Relaxed surfaces of Ba3SbSn2O9 (P-3m1)

Miller indices refer to the conventional cell with roughly a = 5.9 Å, c = 7.2 Å. A slab's termination, or an adsorbate's site, needn't be the most stable one. Unless it was free, the lattice is the bulk crystal's, which may come from another functional.

A (0001) slab (12 Ba, 36 O, 4 Sb and 8 Sn atoms), relaxed in r2SCAN:
60
Lattice="5.8979 0 0 0 10.2154 0 0 0 30.248" pbc="T T F"
Sb 0 0.006 8.147
Ba 0 3.766 9.119
Ba 2.949 8.04 9.133
O 0 8.542 9.099
O 1.435 0.706 9.233
O 4.463 0.706 9.233
O 2.949 3.289 9.273
O 1.456 6.001 9.349
O 4.442 6.001 9.349
Sn 2.949 1.669 10.322
Sn 0 6.827 10.376
Ba 2.949 5.004 11.286
Ba 0 0.024 11.596
O 2.949 0.041 11.624
O 1.451 2.495 11.631
O 4.447 2.495 11.631
O 1.449 7.755 11.612
O 4.449 7.755 11.612
O 0 5.102 11.671
Sn 0 3.388 12.733
Sn 2.949 8.531 12.737
Ba 2.949 1.719 13.883
Ba 0 6.793 13.88
O 0 1.644 14.001
O 1.501 4.254 13.999
O 4.397 4.254 13.999
O 2.949 6.78 13.971
O 1.444 9.38 14.012
O 4.454 9.38 14.012
Sb 2.949 5.105 15.083
Sb 0 0.002 15.165
O 1.448 0.853 16.249
O 4.45 0.853 16.249
O 2.949 3.463 16.247
O 1.505 5.943 16.236
O 4.393 5.943 16.236
O 0 8.543 16.277
Ba 0 3.388 16.365
Ba 2.949 8.53 16.368
Sn 2.949 1.72 17.515
Sn 0 6.792 17.511
O 2.949 0.005 18.577
O 1.498 2.613 18.617
O 4.4 2.613 18.617
O 0 5.066 18.624
O 1.5 7.568 18.636
O 4.398 7.568 18.636
Ba 2.949 5.084 18.652
Ba 0 0.104 18.962
Sn 0 3.438 19.926
Sn 2.949 8.496 19.872
O 1.493 9.322 20.899
O 4.405 9.322 20.899
O 0 1.819 20.975
O 1.514 4.402 21.015
O 4.384 4.402 21.015
Ba 2.949 1.341 21.129
O 2.949 6.781 21.149
Ba 0 7.283 21.115
Sb 2.949 5.101 22.101

A (0001) slab (6 Ba, 18 O, 2 Sb and 4 Sn atoms), relaxed in r2SCAN with the first 10 atoms held:
30
Lattice="5.8979 0 0 -2.9489 5.1077 0 0 0 29.0368" pbc="T T F"
Ba 0 0 12.725
O 2.949 0 12.725
O -1.474 2.554 12.725
O 1.474 2.554 12.725
Sn 0 3.405 13.913
O 0 1.695 15.147
Ba 2.949 1.703 15.124
O -1.481 4.26 15.147
O 1.481 4.26 15.147
Sb 0 0 16.337
Ba 2.949 1.703 7.857
O 0 1.65 8.124
O -1.52 4.283 8.124
O 1.52 4.283 8.124
Sb 0 0 9.102
Ba 0 3.405 10.108
O 1.44 0.831 10.412
O 4.458 0.831 10.412
O 2.949 3.445 10.412
Sn 2.949 1.703 11.488
Ba 0 3.405 17.484
O 1.442 0.833 17.557
O 4.456 0.833 17.557
O 2.949 3.443 17.557
Sn 2.949 1.703 18.813
Ba 0 0 19.788
O -1.44 2.574 19.876
O 1.44 2.574 19.876
O 0 5.068 19.876
Sn 0 3.405 21.098

A (01-11) slab (18 Ba, 54 O, 6 Sb and 12 Sn atoms), relaxed in r2SCAN:
90
Lattice="5.8979 0 0 0 17.6946 0 0 0 28.3116" pbc="T T F"
O 2.949 0.789 7.301
Ba 0 17.326 7.951
Sn 0 10.89 8.68
Sn 2.949 1.951 8.806
O 1.441 6.344 8.897
O 4.457 6.344 8.897
O 1.422 15.305 8.87
O 4.476 15.305 8.87
Ba 0 4.313 9.215
Ba 2.949 13.067 9.31
O 2.949 3.838 9.366
O 0 12.839 9.464
O 1.408 1.251 9.883
O 4.49 1.251 9.883
Sb 2.949 6.028 9.985
O 1.437 10.37 10.062
O 4.461 10.37 10.062
Sb 0 14.746 10.056
Ba 0 7.87 10.534
Ba 2.949 16.623 10.684
O 2.949 7.821 10.92
O 0 16.635 10.891
Sn 2.949 9.846 11.323
Sn 0 0.972 11.385
O 1.552 5.362 11.417
O 4.346 5.362 11.417
O 1.445 14.236 11.426
O 4.453 14.236 11.426
O 0 2.951 11.971
Ba 2.949 3.035 12.116
Ba 0 11.769 12.107
O 2.949 11.81 12.071
Sn 0 4.923 12.736
O 1.498 0.536 12.811
O 4.4 0.536 12.811
O 1.454 9.381 12.832
O 4.443 9.381 12.832
Sn 2.949 13.727 12.806
O 0 6.935 13.417
O 2.949 15.763 13.435
Ba 2.949 6.909 13.47
Ba 0 15.699 13.497
O 1.467 4.39 14.124
O 4.431 4.39 14.124
Sb 2.949 -0.001 14.156
Sb 0 8.847 14.156
O 1.467 13.303 14.187
O 4.431 13.303 14.187
Ba 0 1.994 14.815
Ba 2.949 10.784 14.842
O 2.949 1.931 14.877
O 0 10.758 14.895
Sn 2.949 3.966 15.506
O 1.454 8.313 15.48
O 4.443 8.313 15.48
O 1.498 17.157 15.5
O 4.4 17.157 15.5
Sn 0 12.771 15.575
Ba 0 5.925 16.205
O 2.949 5.884 16.241
Ba 2.949 14.659 16.196
O 0 14.743 16.34
O 1.445 3.457 16.885
O 4.453 3.457 16.885
O 1.552 12.331 16.895
O 4.346 12.331 16.895
Sn 0 16.721 16.927
Sn 2.949 7.848 16.989
O 0 1.058 17.42
O 2.949 9.872 17.392
Ba 2.949 1.071 17.628
Ba 0 9.823 17.778
O 1.437 7.324 18.25
O 4.461 7.324 18.25
Sb 0 2.947 18.256
Sb 2.949 11.665 18.327
O 1.408 16.442 18.429
O 4.49 16.442 18.429
O 0 4.855 18.847
O 2.949 13.855 18.946
Ba 2.949 4.627 19.002
Ba 0 13.381 19.097
O 1.422 2.389 19.441
O 4.476 2.389 19.441
O 1.441 11.349 19.415
O 4.457 11.349 19.415
Sn 2.949 15.742 19.506
Sn 0 6.803 19.631
Ba 0 0.368 20.36
O 2.949 16.905 21.011

A (10-12) slab (12 Ba, 36 O, 4 Sb and 8 Sn atoms), relaxed in r2SCAN:
60
Lattice="5.8979 0 0 0 12.5116 0 0 0 27.5964" pbc="T T F"
O 2.897 10.303 7.591
O 2.842 5.758 8.577
Sn 2.903 11.88 8.618
Ba 5.887 5.593 8.667
O 1.394 0.459 9.18
O 4.413 0.459 9.175
Ba 2.909 8.261 9.264
Sb 5.854 2.076 9.351
O 5.86 8.288 9.504
O 1.386 3.502 10.075
O 4.425 3.517 10.058
Sn 2.904 4.867 10.356
O 2.907 10.852 10.443
Ba 5.853 10.991 10.382
O 1.403 6.229 11.007
O 4.395 6.241 10.979
O 5.845 1.412 11.326
Ba 2.904 1.507 11.358
Sn 5.852 7.634 11.384
O 1.459 9.04 11.972
O 4.348 9.04 11.974
Ba 5.851 4.161 12.338
O 2.913 4.211 12.442
Sb 2.903 10.388 12.352
O 1.464 11.774 12.709
O 4.343 11.77 12.717
Sn 5.852 0.701 13.273
Ba 2.902 6.906 13.261
O 5.844 6.893 13.362
O 1.428 2.089 13.794
O 4.377 2.083 13.803
O 2.895 9.79 14.234
Sn 2.903 3.471 14.324
Ba 5.851 9.777 14.336
O 1.394 4.913 14.879
O 4.412 4.909 14.887
Sb 5.852 6.295 15.245
O 5.862 12.472 15.154
Ba 2.902 0.01 15.258
O 1.399 7.644 15.623
O 4.407 7.643 15.625
Ba 5.853 2.665 16.238
Sn 2.903 9.049 16.213
O 2.896 2.76 16.27
O 1.446 10.442 16.618
O 4.352 10.455 16.589
Ba 2.904 5.693 17.214
O 5.855 5.831 17.154
Sn 5.853 11.817 17.24
O 1.476 0.655 17.538
O 4.335 0.67 17.521
O 2.911 8.395 18.092
Sb 2.905 2.096 18.246
Ba 5.858 8.422 18.333
O 1.464 3.712 18.422
O 4.343 3.713 18.417
Ba 2.938 11.09 18.929
Sn 5.852 4.803 18.978
O 5.791 10.925 19.019
O 5.846 6.38 20.005

A (11-22) slab (15 Ba, 45 O, 5 Sb and 10 Sn atoms), relaxed in r2SCAN with the first 27 atoms held:
75
Lattice="9.3258 0 0 0 10.2154 0 0 0 27.2113" pbc="T T F"
O 0.926 4.26 11.679
O 0.918 9.368 11.689
O 3.731 0 12.074
Sb 8.394 0 12.074
Ba 3.731 5.108 12.074
O 6.544 0.847 12.458
O 6.536 5.955 12.469
Sn 4.651 1.703 12.825
O 9.315 1.695 12.826
Ba 0.008 6.81 12.841
O 2.798 2.554 13.216
O 2.798 7.662 13.216
Sn 0.946 3.405 13.607
O 5.607 3.413 13.606
Ba 5.589 8.513 13.591
O 8.379 4.26 13.973
O 8.387 9.368 13.963
Ba 1.866 0 14.358
O 1.866 5.108 14.358
Sb 6.529 5.108 14.358
O 4.679 5.955 14.743
O 4.671 0.847 14.753
Ba 7.468 1.703 15.125
Sn 2.786 6.81 15.109
O 7.45 6.803 15.11
O 0.933 2.554 15.5
O 0.933 7.662 15.5
O 1.082 6.162 8.212
Sn 8.354 1.946 8.31
O 3.799 1.814 8.481
Ba 3.648 6.847 8.468
O 6.52 7.902 8.832
O 6.555 2.579 8.891
Ba 9.242 8.332 9.059
Sn 4.685 3.368 9.191
O 0.093 3.415 9.256
O 2.778 9.134 9.457
O 2.826 4.386 9.574
O 5.466 5.158 9.726
Ba 5.424 10.194 9.678
Sb 0.95 5.114 9.806
O 8.438 0.761 10.211
O 8.455 5.969 10.338
Ba 1.971 1.631 10.389
Sn 6.528 6.814 10.479
O 1.821 6.708 10.763
O 4.673 7.59 11.036
O 4.705 2.644 11.075
Ba 7.493 3.456 11.331
Sn 2.8 8.477 11.338
O 7.525 8.541 11.449
O 3.736 8.622 15.78
Ba 3.654 3.501 15.918
Sn 8.431 8.498 15.893
O 6.507 4.195 16.122
O 6.516 9.463 16.162
Sb 4.631 10.2 16.631
O 0.038 10.214 16.708
O 2.878 6.082 16.915
O 2.808 0.802 16.986
Ba 0.067 5.264 17.059
Sn 0.942 1.724 17.322
O 5.675 1.62 17.367
Ba 5.64 6.673 17.514
O 8.335 7.8 17.764
O 8.324 2.252 17.915
Sn 6.53 3.386 18.048
O 1.804 3.384 18.134
Ba 2.155 8.119 18.228
O 4.77 9.225 18.314
O 4.631 4.146 18.427
O 7.363 4.99 18.712
Ba 7.324 10.021 18.676
Sb 3.003 4.114 19.61
O 2.444 5.919 19.576
